Relaxed structures: Fm-3m SrSe(100) on P3221 SiO2(10-11)

5 cells of SrSe(100) on 3 of SiO2(10-11), with [031] along [1-10-1]; the film is strained by +4.6% and −2.1% in the plane and −0.2% along its normal. The learned potential PET-MAD placed the film on the substrate, for up to three pairs of terminations. DFT then relaxed up to 6 Å on each side of the interface, with the rest of the substrate held and the rest of the film rigid, and the same atoms of each slab alone.

The interface (108 O, 30 Se, 54 Si and 30 Sr atoms), relaxed in r2SCAN+rVV10:
222
Lattice="-7.311 -6.8404 0 7.311 -6.8404 0 0 0 50.4" pbc="T T F"
O -4.094 -6.699 7.101
O 0.78 -6.699 7.101
O 5.654 -6.699 7.101
O -1.694 -8.196 7.248
O 3.18 -8.196 7.248
O 0.743 -1.355 7.248
Si -2.732 -6.988 7.712
Si 2.142 -6.988 7.712
Si 7.016 -6.988 7.712
O -3.172 -10.364 7.833
O 1.702 -10.364 7.833
O -0.735 -3.524 7.833
Si -1.994 -9.377 8.291
Si 2.88 -9.377 8.291
Si 0.443 -2.537 8.291
O 0.51 -12.634 8.446
O -1.927 -5.794 8.446
O 2.947 -5.794 8.446
Si 0.67 -11.102 8.839
Si -1.767 -4.262 8.839
Si 3.107 -4.262 8.839
O -0.741 -10.239 8.856
O -3.178 -3.399 8.856
O 1.696 -3.399 8.856
O -2.891 -8.199 9.29
O 1.983 -8.199 9.29
O -0.454 -1.358 9.29
O 1.455 -11.072 10.288
O -0.982 -4.232 10.288
O 3.892 -4.232 10.288
Si -3.702 -7.757 10.68
Si 1.172 -7.757 10.68
Si 6.046 -7.757 10.68
O -3.898 -6.143 10.659
O 0.976 -6.143 10.659
O 5.85 -6.143 10.659
O -5.158 -8.42 10.881
O -0.284 -8.42 10.881
O 4.59 -8.42 10.881
Si -4.792 -4.936 11.298
Si 0.082 -4.936 11.298
Si 4.956 -4.936 11.298
O -1.33 -10.636 11.877
O -2.744 -8.309 11.856
O 2.13 -8.309 11.856
O -3.767 -3.795 11.877
O 1.107 -3.795 11.877
O -0.307 -1.468 11.856
Si -1.305 -9.024 12.004
Si 3.569 -9.024 12.004
Si 1.132 -2.183 12.004
O -5.636 -5.576 12.514
O -0.762 -5.576 12.514
O 4.112 -5.576 12.514
O -0.762 -8.64 13.472
O 4.112 -8.64 13.472
O 1.675 -1.8 13.472
Si 1.132 -12.033 13.982
Si -1.305 -5.192 13.982
Si 3.569 -5.192 13.982
O 1.107 -10.421 14.109
O -1.33 -3.581 14.109
O 3.544 -3.581 14.109
O -0.345 -12.648 14.177
O -2.782 -5.807 14.177
O 2.092 -5.807 14.177
Si -4.701 -9.226 14.654
Si 0.173 -9.226 14.654
Si -2.264 -2.385 14.654
O -5.219 -5.804 15.13
O -0.345 -5.804 15.13
O 4.529 -5.804 15.13
O -3.767 -8.031 15.199
O 1.107 -8.031 15.199
O 5.981 -8.031 15.199
Si -3.742 -6.419 15.325
Si 1.132 -6.419 15.325
Si 6.006 -6.419 15.325
O -0.762 -9.812 15.835
O 4.112 -9.812 15.835
O 1.675 -2.971 15.835
O -0.762 -12.876 16.794
O -3.199 -6.035 16.794
O 1.675 -6.035 16.794
Si -1.305 -9.428 17.304
Si 3.569 -9.428 17.304
Si 1.132 -2.588 17.304
O -6.204 -7.816 17.43
O -1.33 -7.816 17.43
O 3.544 -7.816 17.43
O -2.782 -10.043 17.499
O 2.092 -10.043 17.499
O -0.345 -3.202 17.499
Si 0.173 -13.462 17.975
Si -2.264 -6.621 17.975
Si 2.61 -6.621 17.975
O 1.107 -12.267 18.52
O -0.345 -10.04 18.452
O -1.33 -5.426 18.52
O 3.544 -5.426 18.52
O -2.782 -3.2 18.452
O 2.092 -3.2 18.452
Si 1.132 -10.655 18.647
Si -1.305 -3.814 18.647
Si 3.569 -3.814 18.647
O -3.199 -7.207 19.157
O 1.675 -7.207 19.157
O 6.549 -7.207 19.157
O -3.199 -10.271 20.115
O 1.675 -10.271 20.115
O -0.762 -3.431 20.115
Si -3.787 -6.854 20.61
Si 1.147 -6.766 20.601
Si 6.014 -6.817 20.649
O 1.257 -5.149 20.609
O -5.255 -7.493 20.666
O -0.378 -7.248 20.776
O -1.386 -12.049 20.853
O 4.547 -7.428 20.937
O -3.892 -5.266 20.879
Si 0.298 -4.001 21.207
Si -2.226 -10.747 21.311
Si 2.526 -10.855 21.36
O -1.18 -9.576 21.687
O -2.826 -7.511 21.723
O -0.28 -0.579 21.738
O 3.543 -9.687 21.77
O 2.054 -7.437 21.757
O 1.183 -2.809 21.813
Si -1.292 -7.97 21.897
Si 1.194 -1.197 21.918
Si 3.513 -8.091 21.993
O -0.456 -4.719 22.448
O 1.589 -11.237 22.647
O 4.169 -4.176 22.622
O -5.416 -7.594 23.282
O -0.825 -7.552 23.363
O 3.869 -7.903 23.551
O -1.207 -2.529 23.624
Si -0.955 -4.1 23.838
Si 1.332 -10.809 24.197
O -2.266 -4.933 24.223
Si 3.736 -3.998 24.158
O 0.826 -9.302 24.29
O 6.015 -6.831 24.295
Si 5.213 -8.244 24.406
O 2.54 -5.07 24.41
O -4.009 -9.355 24.637
Si -0.204 -8.124 24.743
Si -4.899 -7.946 24.79
O 0.309 -11.797 24.986
O -2.301 -11.319 25.102
O 2.699 -10.949 25.064
O 0.129 -4.299 25.063
O -3.947 -6.652 25.202
Si -1.126 -12.467 25.312
O 0.774 -6.895 25.295
Si -3.391 -5.149 25.334
Si 1.319 -5.385 25.418
O -1.288 -8.453 25.834
O 1.194 -1.167 25.789
O 4.971 -8.716 25.888
Sr -0.041 -2.509 27.184
Sr -2.296 -10.222 27.414
Se -2.677 -4.563 27.425
Sr 3.262 -8.25 27.464
Se 5.998 -6.271 27.496
Sr -5.619 -5.714 27.593
Se 1.92 -5.136 27.555
Sr -0.97 -7.051 27.777
Se 0.708 -9.649 27.965
Se -3.951 -8.055 28.12
Se 0.202 -2.698 30.637
Se 3.372 -8.128 30.688
Se -2.565 -10.898 30.811
Sr 1.842 -5.371 30.822
Sr -2.623 -4.122 30.825
Sr 0.394 -9.553 30.879
Sr -4.074 -8.202 30.928
Se -1.007 -6.757 30.864
Sr 6.196 -6.743 30.86
Se -5.525 -5.466 30.85
Sr -2.569 -10.894 33.932
Se 0.356 -9.526 33.932
Se -4.031 -8.158 33.932
Sr 3.28 -8.158 33.932
Sr -1.106 -6.79 33.932
Se 6.205 -6.79 33.932
Sr -5.493 -5.422 33.932
Se 1.818 -5.422 33.932
Se -2.569 -4.054 33.932
Sr 0.356 -2.686 33.932
Se -2.569 -10.894 37.053
Sr 0.356 -9.526 37.053
Sr -4.031 -8.158 37.053
Se 3.28 -8.158 37.053
Se -1.106 -6.79 37.053
Sr 6.205 -6.79 37.053
Se -5.493 -5.422 37.053
Sr 1.818 -5.422 37.053
Sr -2.569 -4.054 37.053
Se 0.356 -2.686 37.053
Sr -2.561 -10.889 40.178
Se 0.353 -9.524 40.152
Se -4.033 -8.156 40.152
Sr 3.288 -8.152 40.178
Sr -1.099 -6.784 40.178
Se 6.202 -6.787 40.152
Sr -5.486 -5.416 40.178
Se 1.815 -5.419 40.152
Se -2.571 -4.051 40.152
Sr 0.363 -2.68 40.178
Sr 0.357 -9.522 43.202
Sr -4.03 -8.154 43.202
Sr 6.206 -6.786 43.202
Sr 1.819 -5.418 43.202
Sr -2.567 -4.05 43.202
Se -2.569 -10.89 43.285
Se 3.28 -8.154 43.285
Se -1.106 -6.785 43.285
Se -5.493 -5.417 43.285
Se 0.356 -2.681 43.285

The strained slab of Fm-3m SrSe(100) alone (30 Se and 30 Sr atoms), relaxed in r2SCAN+rVV10:
60
Lattice="-7.311 -6.8404 0 7.311 -6.8404 0 0 0 28.8" pbc="T T F"
Se 0.347 -9.51 6.609
Se -4.039 -8.142 6.609
Se 6.196 -6.774 6.609
Se 1.809 -5.406 6.609
Se -2.577 -4.038 6.609
Sr -2.577 -10.88 6.691
Sr 3.272 -8.143 6.691
Sr -1.114 -6.775 6.691
Sr -5.501 -5.407 6.691
Sr 0.348 -2.671 6.691
Se -2.579 -10.88 9.741
Sr 0.347 -9.513 9.714
Sr -4.04 -8.145 9.714
Se 3.27 -8.144 9.741
Se -1.117 -6.776 9.741
Sr 6.196 -6.777 9.714
Se -5.504 -5.407 9.741
Sr 1.809 -5.409 9.714
Sr -2.578 -4.041 9.714
Se 0.345 -2.671 9.741
Sr -2.578 -10.883 12.839
Se 0.346 -9.514 12.839
Se -4.04 -8.146 12.839
Sr 3.271 -8.146 12.839
Sr -1.116 -6.778 12.839
Se 6.195 -6.778 12.839
Sr -5.502 -5.41 12.839
Se 1.809 -5.41 12.839
Se -2.578 -4.042 12.839
Sr 0.346 -2.674 12.839
Se -2.578 -10.883 15.96
Sr 0.346 -9.514 15.96
Sr -4.04 -8.146 15.96
Se 3.271 -8.146 15.96
Se -1.116 -6.778 15.96
Sr 6.195 -6.778 15.96
Se -5.502 -5.41 15.96
Sr 1.809 -5.41 15.96
Sr -2.578 -4.042 15.96
Se 0.346 -2.674 15.96
Sr -2.571 -10.877 19.084
Se 0.344 -9.512 19.059
Se -4.043 -8.144 19.059
Sr 3.278 -8.141 19.084
Sr -1.108 -6.773 19.084
Se 6.193 -6.776 19.059
Sr -5.495 -5.405 19.084
Se 1.806 -5.408 19.059
Se -2.581 -4.04 19.059
Sr 0.354 -2.669 19.084
Sr 0.348 -9.511 22.108
Sr -4.039 -8.143 22.108
Sr 6.197 -6.775 22.108
Sr 1.81 -5.407 22.108
Sr -2.577 -4.039 22.108
Se -2.578 -10.878 22.191
Se 3.271 -8.142 22.191
Se -1.116 -6.774 22.191
Se -5.502 -5.406 22.191
Se 0.346 -2.67 22.191

The interface (108 O, 30 Se, 54 Si and 30 Sr atoms), relaxed in r2SCAN+rVV10:
222
Lattice="-7.311 -6.8404 0 7.311 -6.8404 0 0 0 53.76" pbc="T T F"
O -0.618 -11.086 7.447
O -3.055 -4.245 7.447
O 1.819 -4.245 7.447
Si -1.241 -10.576 8.74
Si -3.678 -3.736 8.74
Si 1.196 -3.736 8.74
O -1.223 -8.845 8.939
O 3.651 -8.845 8.939
O 1.214 -2.004 8.939
O -2.802 -10.886 9.127
O 2.072 -10.886 9.127
O -0.365 -4.046 9.127
Si -1.845 -7.809 9.902
Si 3.029 -7.809 9.902
Si 0.592 -0.969 9.902
O -6.16 -6.359 9.998
O -1.286 -6.359 9.998
O 3.588 -6.359 9.998
O -0.416 -11.012 10.136
O -2.853 -4.172 10.136
O 2.021 -4.172 10.136
Si 1.095 -11.535 10.189
Si -1.342 -4.695 10.189
Si 3.532 -4.695 10.189
O -3.141 -8.167 10.745
O 1.733 -8.167 10.745
O -0.704 -1.326 10.745
O 1.631 -11.27 11.697
O -0.806 -4.429 11.697
O 4.068 -4.429 11.697
Si -3.751 -7.775 12.219
Si 1.123 -7.775 12.219
Si 5.997 -7.775 12.219
O -5.261 -8.377 12.314
O -0.387 -8.377 12.314
O 4.487 -8.377 12.314
O -3.767 -6.181 12.322
O 1.107 -6.181 12.322
O 5.981 -6.181 12.322
Si -4.716 -4.979 12.848
Si 0.158 -4.979 12.848
Si 5.032 -4.979 12.848
O -2.799 -8.429 13.334
O 2.075 -8.429 13.334
O -0.362 -1.588 13.334
O -1.33 -10.636 13.393
O -3.767 -3.795 13.393
O 1.107 -3.795 13.393
Si -1.305 -9.024 13.52
Si 3.569 -9.024 13.52
Si 1.132 -2.183 13.52
O -5.636 -5.576 14.03
O -0.762 -5.576 14.03
O 4.112 -5.576 14.03
O -0.762 -8.64 14.988
O 4.112 -8.64 14.988
O 1.675 -1.8 14.988
Si 1.132 -12.033 15.498
Si -1.305 -5.192 15.498
Si 3.569 -5.192 15.498
O 1.107 -10.421 15.625
O -1.33 -3.581 15.625
O 3.544 -3.581 15.625
O -0.345 -12.648 15.693
O -2.782 -5.807 15.693
O 2.092 -5.807 15.693
Si -4.701 -9.226 16.17
Si 0.173 -9.226 16.17
Si -2.264 -2.385 16.17
O -5.219 -5.804 16.646
O -0.345 -5.804 16.646
O 4.529 -5.804 16.646
O -3.767 -8.031 16.715
O 1.107 -8.031 16.715
O 5.981 -8.031 16.715
Si -3.742 -6.419 16.841
Si 1.132 -6.419 16.841
Si 6.006 -6.419 16.841
O -0.762 -9.812 17.351
O 4.112 -9.812 17.351
O 1.675 -2.971 17.351
O -0.762 -12.876 18.31
O -3.199 -6.035 18.31
O 1.675 -6.035 18.31
Si -1.305 -9.428 18.82
Si 3.569 -9.428 18.82
Si 1.132 -2.588 18.82
O -6.204 -7.816 18.946
O -1.33 -7.816 18.946
O 3.544 -7.816 18.946
O -2.782 -10.043 19.015
O 2.092 -10.043 19.015
O -0.345 -3.202 19.015
Si 0.173 -13.462 19.491
Si -2.264 -6.621 19.491
Si 2.61 -6.621 19.491
O 1.107 -12.267 20.036
O -0.345 -10.04 19.968
O -1.33 -5.426 20.036
O 3.544 -5.426 20.036
O -2.782 -3.2 19.968
O 2.092 -3.2 19.968
Si 1.132 -10.655 20.163
Si -1.305 -3.814 20.163
Si 3.569 -3.814 20.163
O -3.199 -7.207 20.673
O 1.675 -7.207 20.673
O 6.549 -7.207 20.673
O -3.199 -10.271 21.631
O 1.675 -10.271 21.631
O -0.762 -3.431 21.631
Si -3.818 -6.785 22.096
Si 1.032 -6.783 22.073
Si 5.917 -6.789 22.088
O 4.397 -7.353 22.16
O -5.342 -7.335 22.193
O -0.486 -7.342 22.178
O -3.767 -5.2 22.296
O 1.111 -5.202 22.288
O -1.367 -12.053 22.354
Si 2.607 -10.826 22.827
Si 0.181 -3.98 22.828
Si -2.306 -10.822 22.861
O -1.302 -9.609 23.215
O 3.612 -9.619 23.195
O 1.181 -2.77 23.209
Si -1.3 -8.032 23.407
Si 3.596 -8.045 23.388
O 1.948 -7.491 23.384
Si 1.169 -1.193 23.419
O -0.484 -0.646 23.419
O -2.917 -7.426 23.462
O 1.697 -11.259 24.06
O -0.687 -4.445 24.08
O 4.075 -4.39 24.095
O -0.483 -7.635 24.733
O 4.393 -7.628 24.721
O -5.351 -7.614 24.758
Si 5.964 -7.665 25.128
Si 1.099 -7.64 25.078
Si -3.793 -7.627 25.219
O -3.166 -9.051 25.516
O 1.71 -9.046 25.463
O -0.752 -2.246 25.49
Si 1.359 -10.659 25.567
Si -1.051 -3.872 25.592
Si 3.803 -3.823 25.635
O -0.202 -10.806 25.83
O 1.591 -6.348 25.759
O -2.618 -4.062 25.791
O 6.462 -6.426 25.9
O 2.265 -3.934 26.023
O -3.341 -6.472 26.143
O 2.288 -11.384 26.608
O 4.76 -4.582 26.632
O -0.118 -4.574 26.662
Si -0.991 -11.868 26.846
Si 1.43 -5.093 26.886
Si -3.471 -4.959 26.913
O -0.441 -12.048 28.252
O 1.921 -5.531 28.262
O -2.981 -4.865 28.354
Sr 2.389 -6.451 30.478
Sr -3.427 -3.902 30.546
Sr -0.504 -12.025 30.609
Se 0.935 -9.225 30.589
Se 5.328 -7.97 30.589
Se -4.923 -6.649 30.723
Se 3.882 -3.712 30.689
Sr -1.975 -7.869 30.778
Se -0.513 -5.176 30.809
Sr 0.927 -2.478 30.788
Sr 0.961 -9.281 33.72
Sr 5.288 -7.915 33.721
Se -0.529 -12.02 33.792
Se -1.983 -7.921 33.821
Sr -4.929 -6.54 33.784
Se 2.404 -6.542 33.761
Sr -0.524 -5.183 33.818
Se -3.461 -3.82 33.774
Sr 3.872 -3.825 33.769
Se 0.924 -2.441 33.824
Sr -0.529 -12.021 36.893
Se 0.933 -9.285 36.893
Sr -1.992 -7.917 36.893
Se 5.319 -7.917 36.893
Se -4.916 -6.549 36.893
Sr 2.395 -6.549 36.893
Se -0.529 -5.181 36.893
Sr -3.454 -3.813 36.893
Se 3.857 -3.813 36.893
Sr 0.933 -2.445 36.893
Se -0.529 -12.021 40.014
Sr 0.933 -9.285 40.014
Se -1.992 -7.917 40.014
Sr 5.319 -7.917 40.014
Sr -4.916 -6.549 40.014
Se 2.395 -6.549 40.014
Sr -0.529 -5.181 40.014
Se -3.454 -3.813 40.014
Sr 3.857 -3.813 40.014
Se 0.933 -2.445 40.014
Sr -0.537 -12.015 43.139
Se 0.935 -9.283 43.113
Sr -1.999 -7.911 43.139
Se 5.322 -7.915 43.113
Se -4.913 -6.546 43.113
Sr 2.388 -6.543 43.139
Se -0.527 -5.178 43.113
Sr -3.461 -3.807 43.139
Se 3.86 -3.81 43.113
Sr 0.925 -2.439 43.139
Se -0.529 -12.017 46.245
Sr 0.932 -9.281 46.162
Se -1.992 -7.912 46.245
Sr 5.318 -7.913 46.162
Sr -4.917 -6.545 46.162
Se 2.395 -6.544 46.245
Sr -0.531 -5.177 46.162
Se -3.454 -3.808 46.245
Sr 3.856 -3.809 46.162
Se 0.933 -2.44 46.245
